Relaxed structures: amorphous Si45Hf30Al25 oxynitride with 28% N

A learned potential made each cell by melting and quenching, and DFT then relaxed it at 0 K.

A cell of the glass, with its volume free (Al9Hf11N17O44Si17), relaxed in r2SCAN+rVV10:
98
Lattice="10.5944 0 0 0 10.5944 0 0 0 10.5944" pbc="T T T"
O 4.163 2.533 0.04
N 9.81 5.164 0.025
Si 0.175 6.536 0.249
N 6.896 6.821 0.239
O 1.686 9.008 0.35
N 3.916 5.144 0.395
Si 10.527 3.746 0.71
N 6.916 4.291 0.781
O 3.276 0.294 0.967
O 7.139 1.043 0.966
O 9.277 2.759 1.1
O 5.877 9.183 1.124
Hf 1.175 -0.001 1.331
Hf 5.032 3.631 1.375
Si 6.766 5.872 1.643
Si 3.813 6.158 1.76
O 0.091 7.024 1.874
N 3.385 7.747 1.947
O 9.781 10.2 1.915
O 0.77 4.1 2.033
Al 8.226 3.766 2.165
Hf 4.328 9.482 2.299
N 5.299 5.697 2.541
Al 6.828 1.011 2.623
N 8.176 5.689 2.581
O 5.07 0.968 2.724
O 1.399 1.503 2.858
O 2.693 5.544 2.903
O 6.9 2.796 2.976
Al 1.956 3.259 3.001
Si 9.444 6.657 3.012
O 1.942 9.558 3.114
N 3.84 3.277 3.328
Hf 1.903 7.441 3.407
Si 9.182 9.798 3.387
O 9.059 8.167 3.526
O 7.815 0.004 3.625
O 9.075 3.528 3.874
Si 4.459 1.836 3.968
O 10.453 5.848 4.067
O 5.168 9.244 4.059
Al 1.457 0.316 4.184
Hf 4.25 5.247 4.489
O 3.286 0.836 4.608
O 1.234 3.541 4.589
Si 10.35 4.264 4.59
O 10.288 10.246 4.551
O 3.311 7.102 4.802
Hf 7.193 3.16 4.993
O 5.618 1.935 5.09
O 1.035 7.994 5.323
N 6.057 4.773 5.413
Al 5.637 9.101 5.697
O 1.577 0.023 6.015
O 3.017 5.014 6.111
O 8.232 6.154 6.079
Al 0.235 9.348 6.104
Si 3.102 0.621 6.276
N 10.154 4.173 6.251
N 8.315 2.046 6.399
Si 6.652 6.035 6.403
N 5.611 7.415 6.471
Hf 2.314 6.979 6.673
O 4.227 10.131 6.737
O 3.018 2.116 6.805
Hf 1.726 3.679 6.934
N 6.748 10.118 6.906
Al 9.545 5.717 7.193
Si 7.741 0.759 7.293
Si 9.473 2.987 7.282
O 0.687 6.146 7.388
N 9.992 9.197 7.717
O 2.337 8.648 7.774
N 0.286 2.283 7.887
O 6.374 5.601 8.096
O 8.723 4.127 8.23
Al 5.2 6.945 8.22
Al 5.394 9.96 8.158
O 3.571 6.419 8.53
O 8.681 6.778 8.482
O 2.384 4.187 8.726
O 8.087 1.168 8.8
Si 9.088 8.31 8.845
O 5.527 8.43 9.146
Hf 1.105 9.308 9.127
O 2.394 0.962 9.192
Si 0.883 1.723 9.331
O 4.944 0.433 9.373
Hf 7.803 5.211 9.698
Si 2.888 5.399 9.657
O 10.33 7.864 9.934
N 8.007 9.167 9.867
N 0.12 0.423 10.108
Si 3.746 1.064 10.19
O 1.678 6.249 10.364
O 1.02 2.856 10.482
Si 6.598 8.428 10.488
Hf 8.634 0.433 10.561

A cell of the glass, with its volume free (Al10Hf12N18O46Si17), relaxed in r2SCAN+rVV10:
103
Lattice="10.8163 0 0 0 10.8163 0 0 0 10.8163" pbc="T T T"
Al 7.802 3.642 0.116
Si 9.658 6.02 0.093
Si 1.306 2.135 0.288
N 2.485 6.463 0.283
N 6.5 0.27 0.384
O 6.459 8.147 0.401
O 6.78 5.102 0.531
O 0.821 8.475 0.66
O 0.094 1.24 0.8
N 8.919 7.309 0.924
Al 4.889 8.625 0.974
O 4.193 4.552 1.214
O 10.732 5.374 1.169
O 2.121 2.791 1.518
Si 3.438 5.966 1.612
O 4.791 1.875 1.679
N 8.523 2.962 1.667
Hf 7.054 6.608 1.793
O 4.709 7.002 1.83
Si 5.633 0.518 1.852
Hf 0.796 6.879 1.96
Al 3.712 3.08 2.099
Hf 9.578 1.222 2.192
N 4.851 9.893 2.179
O 8.935 10.225 2.234
Al 8.927 8.542 2.351
N 2.319 5.733 2.902
Si 8.188 3.903 3.046
O 6.481 4.061 2.987
N 8.476 5.594 3.068
O 7.291 8.205 3.108
O 10.205 7.634 3.364
O 6.297 0.715 3.474
O 10.765 1.057 3.744
O 4.068 3.986 3.744
Hf 5.708 9.494 3.979
Si 9.498 6.311 4.187
Si 5.638 4.338 4.333
Si 2.575 4.713 4.293
N 8.813 3.242 4.505
O 3.914 9.223 4.634
O 10.737 5.424 4.757
O 6.025 5.888 4.78
O 3.979 1.509 5.003
N 1.738 3.362 4.98
Al 5.811 1.479 5.129
Si 0.262 0.515 5.203
N 6.096 3.27 5.517
O 3.204 5.593 5.474
O 10.623 9.76 5.483
N 8.691 6.988 5.565
N 1.872 0.443 5.725
Si 2.593 2.055 5.746
Si 6.998 6.813 5.705
O 6.385 8.317 5.68
Al 3.75 10.542 5.745
Hf 10.566 3.707 5.812
Si 7.771 3.204 5.882
N 5.666 10.699 5.971
O 1.956 7.854 6.068
Al 9.425 8.652 6.203
O 10.412 1.613 6.287
O 7.804 1.749 6.568
Si 2.944 6.724 6.579
O 8.52 4.378 6.785
Si 6.589 9.602 6.833
O 4.405 7.25 7.004
N 8.233 9.74 6.966
Hf 1.408 9.461 7.081
O 2.947 2.392 7.277
O 6.865 6.465 7.336
O 10.413 7.788 7.414
O 3.334 10.071 7.48
Hf 9.024 0.694 7.811
N 0.014 4.489 7.891
O 2.409 6.034 7.936
Hf 9.206 6.127 7.897
Si 5.571 7.231 8.101
O 10.709 10.314 8.127
N 5.879 8.935 8.352
O 7.188 0.435 8.818
Al 3.291 2.096 8.924
Al 4.343 9.953 8.893
O 1.623 8.624 8.952
O 9.37 2.228 9.101
O 8.517 7.696 9.093
O 4.682 0.918 9.189
Si 10.105 3.629 9.186
O 5.211 6.291 9.335
Hf 1.702 5.166 9.44
O 3.367 3.811 9.523
Hf 10.387 8.688 9.464
O 10.749 6.523 9.701
Si 6.228 1.275 9.857
N 6.393 2.939 9.921
N 8.981 4.752 9.932
O 2.175 1.347 10.006
Hf 7.419 9.4 9.972
O 0.649 3.441 10.197
Hf 5.172 4.525 10.211
O 9.219 10.096 10.158
O 3.845 9.038 10.38
Al 2.281 8.205 10.482

A cell of the glass, with its volume free (Al9Hf11N17O44Si17), relaxed in r2SCAN+rVV10:
98
Lattice="10.6964 0 0 0 10.6964 0 0 0 10.6964" pbc="T T T"
Hf 8.831 1.488 0.008
O 2.073 6.549 0.104
N 2.415 1.534 0.459
Si 2.246 4.897 0.539
O 4.878 7.479 0.454
Si 1.639 8.102 0.738
Si 0.961 2.328 0.935
O 8.068 8.418 0.903
N 10.659 8.109 0.961
O 9.564 10.654 1.116
O 4.391 10.527 1.338
N 1.063 4.057 1.41
N 3.68 5.017 1.414
Si 9.365 9.103 1.648
Si 7.553 3.536 1.66
Si 3.326 0.94 1.815
Al 4.123 6.795 1.862
O 8.187 2.024 2.04
O 5.981 3.643 1.973
O 2.748 8.127 2.063
O 8.282 4.814 2.297
O 3.861 2.333 2.45
Si 4.448 3.83 2.387
N 0.413 1.965 2.575
N 2.43 0.18 3.037
Si 0.67 3.636 3.041
O 5.115 6.896 3.192
Hf 9.431 0.877 3.341
N 9.072 9.507 3.283
Si 2.532 9.251 3.412
O 1.053 8.625 3.737
O 4.301 4.412 3.917
O 10.255 4.225 3.984
O 1.68 5.989 3.999
O 1.93 3.349 4.087
Al 1.7 1.487 4.17
Hf 8.6 5.263 4.243
O 5.643 1.316 4.545
Si 0.86 7.242 4.583
O 8.25 1.536 4.689
N 6.978 4.003 4.748
O 9.976 6.986 4.708
Al 2.783 4.845 4.78
Hf 5.593 5.864 4.755
N 7.338 6.875 4.764
N 3.585 9.146 4.755
Hf 8.548 8.437 4.942
Si 6.852 2.265 5.04
Al 4.498 0.116 5.124
O 0.337 1.176 5.268
O 3.11 1.305 5.413
O 3.744 6.47 5.573
Si 3.149 7.948 5.924
O 1.507 7.73 6.01
O 3.146 3.998 6.309
O 8.855 5.023 6.445
O 8.509 9.583 6.488
Si 3.234 2.379 6.631
Al 7.265 4.227 6.638
O 5.248 10.317 6.641
O 6.938 2.425 6.708
O 5.657 5.073 6.796
Al 0.261 1.639 7.043
O 0.768 5.111 7.096
O 4.54 2.087 7.515
O 9.899 2.936 7.498
Si 10.013 4.559 7.54
N 3.333 8.517 7.536
N 1.93 2.38 7.735
Al 2.124 4.438 7.89
Si 4.462 9.784 7.895
O 10.616 0.038 7.966
Al 8.743 10.133 8.107
Si 5.016 5.182 8.282
O 3.415 5.722 8.261
O 7.275 4.194 8.426
Hf 1.489 9.451 8.388
O 3.264 0.101 8.609
Hf 6.397 2.193 8.691
O 0.4 7.907 8.739
O 5.611 6.571 8.904
N 7.893 0.798 9.047
O 8.384 8.555 9.021
N 9.68 5.234 9.101
O 4.878 3.841 9.206
N 5.214 9.197 9.294
Hf 3.315 2.271 9.393
Hf 3.731 7.433 9.419
Si 8.174 4.712 9.698
O 2.228 4.106 9.769
Hf 9.655 7.236 9.901
O 5.018 1.292 9.953
Hf 6.675 7.924 10.212
N 2.441 9.049 10.248
Al 4.15 10.335 10.336
O 10.623 2.165 10.403
O 7.745 6.169 10.353
N 7.802 3.367 10.666

A cell of the glass, with its volume free (Al9Hf11N17O44Si17), relaxed in r2SCAN+rVV10:
98
Lattice="10.699 0 0 0 10.699 0 0 0 10.699" pbc="T T T"
Hf 9.948 3.422 0.048
O 6.395 8.81 0.026
Al 7.379 5.974 0.144
O 6.19 2.851 0.244
O 1.147 3.572 0.492
O 1.681 10.565 0.458
O 8.654 2.014 0.691
N 3.17 5.996 0.701
Si 7.907 8.931 0.748
Si 4.913 9.038 0.686
Hf 4.395 2 0.931
N 8.31 4.546 1.048
N 8.306 7.287 1.054
Si 7.503 3.03 1.238
O 5.991 5.75 1.214
N 4.707 10.652 1.158
Al 2.298 4.508 1.309
O 4.034 3.894 1.623
Si 4.489 5.505 1.684
O 4.996 8.192 2.122
O 7.843 9.577 2.265
Hf 1.282 10.51 2.319
N 3.134 1.484 2.559
O 10.62 5.841 2.57
Hf 8.359 6.109 2.607
N 0.203 8.789 2.56
O 10.124 0.608 2.658
O 6.863 2.747 2.679
Si 4.087 0.055 2.752
O 10.264 3.305 2.81
O 2.915 9.669 3.209
N 2.07 4.418 3.252
N 4.317 5.937 3.379
Si 0.347 7.333 3.364
Si 5.157 7.434 3.547
Si 0.393 4.541 3.561
Hf 9.253 9.583 3.6
Si 10.214 1.893 3.666
O 5.271 0.125 3.823
O 6.769 7.024 3.807
Al 2.612 2.658 3.86
O 9.425 7.321 4.018
Si 2.801 5.751 4.242
N 1.792 7.134 4.208
Al 7.511 2.854 4.277
N 1.038 1.779 4.384
O 8.847 1.735 4.501
O 8.263 4.475 4.52
O 4.561 8.198 4.835
O 3.78 2.892 5.138
N 0.203 4.775 5.169
Hf 2.691 8.879 5.25
N 0.524 9.885 5.282
O 6.216 2.795 5.391
Hf 4.982 1.063 5.53
N 8.461 9.105 5.512
Si 1.312 0.64 5.629
Si 9.414 4.527 5.747
Hf 7.584 7.169 5.733
O 3.102 5.356 5.845
N 2.978 0.364 5.916
Hf 4.979 4.178 6.337
O 6.512 0.162 6.418
O 5.956 5.975 6.521
Al 10.052 9.228 6.545
O 8.699 5.674 6.71
O 9.416 3.225 6.808
Si 7.538 9.731 6.842
O 0.76 1.339 7.06
O 2.457 8.309 7.07
O 10.599 7.759 7.298
N 6.865 8.265 7.323
O 4.784 1.815 7.422
Al 2.32 4.995 7.578
O 8.967 10.228 7.688
Si 10.597 2.594 7.755
O 6.706 3.81 7.891
O 3.727 3.97 7.868
Hf 2.863 1.818 7.959
O 1.264 3.506 7.951
Al 5.996 6.918 8.134
Si 1.305 7.763 8.099
Al 8.121 4.844 8.194
O 2.738 0.115 8.837
N 2.015 6.369 8.781
Hf 5.966 2.326 8.939
O 7.259 0.986 9.081
O 10.041 1.827 9.12
O 9.493 4.388 9.137
O 7.285 6.084 9.121
O 4.682 6.532 9.135
Al 8.855 0.364 9.321
O 1.105 8.853 9.299
O 3.925 2.18 9.768
Si 3.299 6.84 9.916
Si 2.328 9.707 9.937
N 3.545 8.565 10.394
O 8.87 9.809 10.507

A cell of the glass, with its volume free (Al10Hf12N18O46Si17), relaxed in r2SCAN+rVV10:
103
Lattice="10.7727 0 0 0 10.7727 0 0 0 10.7727" pbc="T T T"
Si 5.273 8.62 0.096
O 8.451 6.551 0.246
O 3.594 4.046 0.427
N 6.786 4.73 0.461
Si 9.449 7.83 0.494
Hf 1.914 8.473 0.504
Al 2.025 3.134 0.555
O 0.24 7.317 0.674
O 6.635 8.304 0.931
N 9.014 0.082 0.963
O 7.55 2.332 0.969
Al 4.492 2.398 0.994
N 2.883 1.626 1.145
O 4.946 6.19 1.187
Al 6.843 6.539 1.298
O 3.96 8.655 1.251
O 1.324 10.149 1.367
O 1.13 4.24 1.503
Si 8.807 1.526 1.67
Si 6.891 3.689 1.866
O 10.045 2.573 2.018
Al 4.334 4.791 2.047
Si 2.244 0.464 2.147
N 9.241 8.309 2.099
N 5.332 3.287 2.309
Si 10.742 4.079 2.564
O 1.712 7.483 2.551
Al 10.649 7.31 2.721
Hf 7.864 9.651 2.651
O 10.03 5.543 2.791
Si 4.375 9.181 2.839
O 5.839 9.803 2.821
O 7.165 6.514 3.043
O 3.308 10.407 3.127
O 8.494 0.938 3.184
O 3.299 5.342 3.233
N 7.928 3.853 3.265
O 1.45 1.106 3.417
Si 2.738 6.773 3.639
Hf 10.321 1.532 4.009
O 0.316 3.531 4.046
N 3.953 7.96 3.958
Hf 8.383 5.682 4.258
N 10.211 7.54 4.648
O 8.223 9.278 4.588
O 6.529 1.926 4.721
Si 7.617 3.104 4.802
O 1.796 6.328 4.865
N 10.583 10.516 5.022
Si 9.695 9.069 5.294
Hf 1.912 0.181 5.375
O 9.088 2.493 5.409
O 5.016 9.934 5.45
Si 0.392 6.528 5.649
Si 4.067 8.591 5.573
O 10.127 5.225 5.713
O 3.46 1.556 5.816
O 0.663 1.894 5.816
N 7.275 4.447 5.829
Hf 5.441 0.983 5.982
Al 0.003 3.574 5.993
N 2.561 9.126 6.153
O 4.829 7.503 6.493
O 1.622 4.231 6.754
O 7.754 0.54 6.911
O 5.229 3.036 6.958
N 9.924 9.125 7.035
Hf 9.97 0.765 7.058
Hf 3.256 3.064 7.182
N 0.966 6.838 7.227
O 1.277 0.196 7.389
Si 6.583 3.969 7.358
O 10.309 2.945 7.729
Hf 1.352 8.817 7.797
Si 1.642 5.469 7.949
Hf 6.111 7.238 7.925
O 5.429 0.355 8.003
O 7.195 9.021 8.093
O 8.197 6.673 8.22
Si 6.987 10.623 8.15
Al 8.906 8.275 8.269
N 5.993 5.246 8.378
O 3.176 5.038 8.472
O 3.098 1.796 8.626
N 7.465 3.177 8.571
N 10.334 0.563 9.126
Al 1.43 0.874 9.127
O 0.604 4.958 9.087
Si 10.663 3.492 9.226
O 2.015 7.855 9.43
O 7.659 0.414 9.545
Al 4.197 0.495 9.485
Hf 8.017 5.024 9.595
N 5.078 7.437 9.65
O 2.56 10.376 9.681
Al 7.003 2.107 9.935
O 1.079 2.567 9.929
N 9.372 8.861 9.921
Hf 4.715 5.437 9.982
Si 9.277 10.544 10.132
O 9.46 3.773 10.234
O 5.269 1.879 10.279
O 5.216 10.093 10.306

A cell of the glass, with its volume free (Al9Hf11N17O44Si17), relaxed in r2SCAN+rVV10:
98
Lattice="10.4982 0 0 0 10.4982 0 0 0 10.4982" pbc="T T T"
O 0.666 0.252 0.037
O 2.99 9.02 0.112
O 10.354 3.251 0.174
O 9.294 8.909 0.16
O 6.518 7.904 0.634
O 2.302 3.875 0.71
O 9.685 6.465 0.735
O 4.197 6.245 0.773
Si 6.609 9.457 0.914
Hf 1.175 1.961 1.045
O 6.909 4.981 1.028
O 5.139 10.132 0.998
N 3.226 1.303 1.103
Si 10.319 9.812 1.124
Si 3.538 10.142 1.071
O 4.811 3.597 1.393
N 7.242 2.261 1.644
O 1.43 5.971 1.629
Si 6.391 3.71 1.863
N 9.781 0.692 2.112
N 0.694 8.723 2.082
Hf 3.157 5.131 2.174
Al 0.112 6.992 2.221
N 7.354 9.992 2.37
Si 8.108 1.058 2.513
O 3.02 9.934 2.672
O 1.47 2.011 3.098
Hf 3.731 1.497 3.181
O 5.321 8.469 3.321
Si 1.87 8.92 3.344
O 6.376 3.875 3.594
Si 6.2 9.749 3.643
O 5.402 0.689 3.718
N 3.596 3.504 3.667
O 4.618 5.772 3.743
O 9.167 4.287 3.792
O 2.755 7.63 3.813
O 1.317 4.725 4.014
N 10.126 6.824 3.978
Hf 10.489 0.956 4.249
N 8.213 1.599 4.183
Si 4.897 4.291 4.383
Al 4.455 7.419 4.376
Si 10.314 5.207 4.464
Al 1.957 3.18 4.576
Al 7.925 3.436 4.614
N 1.117 9.69 4.668
O 2.945 1.316 5.052
N 7 9.586 5.12
O 0.354 2.553 5.38
Hf 9.744 8.239 5.403
Si 7.795 0.566 5.533
O 9.336 10.348 5.659
O 5.082 4.008 5.924
N 5.313 7.522 6.059
O 10.224 4.918 6.169
O 7.649 4.018 6.263
N 8.184 7.268 6.291
Si 6.808 8.325 6.323
Al 1.837 9.407 6.399
N 2.33 3.333 6.516
Si 2.991 1.698 6.633
O 0.74 7.998 6.713
N 7.301 1.39 6.903
Si 0.577 3.56 6.959
N 2.97 6.222 6.97
O 1.9 0.553 7.197
O 3.261 8.824 7.177
Si 4.115 7.438 7.263
O 4.392 1.742 7.36
Hf 6.013 3.053 7.463
Hf 8.248 5.582 7.493
Si 2.845 4.66 7.57
O 7.02 9.132 7.729
Al 1.296 6.698 7.857
N 10.333 2.396 7.956
N 1.229 4.741 8.223
Hf 8.16 0.118 8.335
O 10.036 10.176 8.287
O 6.546 4.92 8.43
Al 0.803 0.887 8.615
O 3.996 4.16 8.608
O 10.192 6.916 8.777
O 4.674 7.277 8.866
O 9.208 4.622 9.059
Si 9.519 3.057 9.243
O 7.832 6.936 9.261
O 2.065 1.948 9.431
O 8.297 2.033 9.471
O 5.673 2.355 9.52
O 1.971 6.738 9.576
Si 9.211 7.42 9.969
Hf 3.755 2.773 10.097
Hf 6.129 6.195 10.129
Hf 0.688 5.244 10.225
Al 3.422 7.42 10.168
O 7.202 10.452 10.216
Al 6.925 1.693 10.475
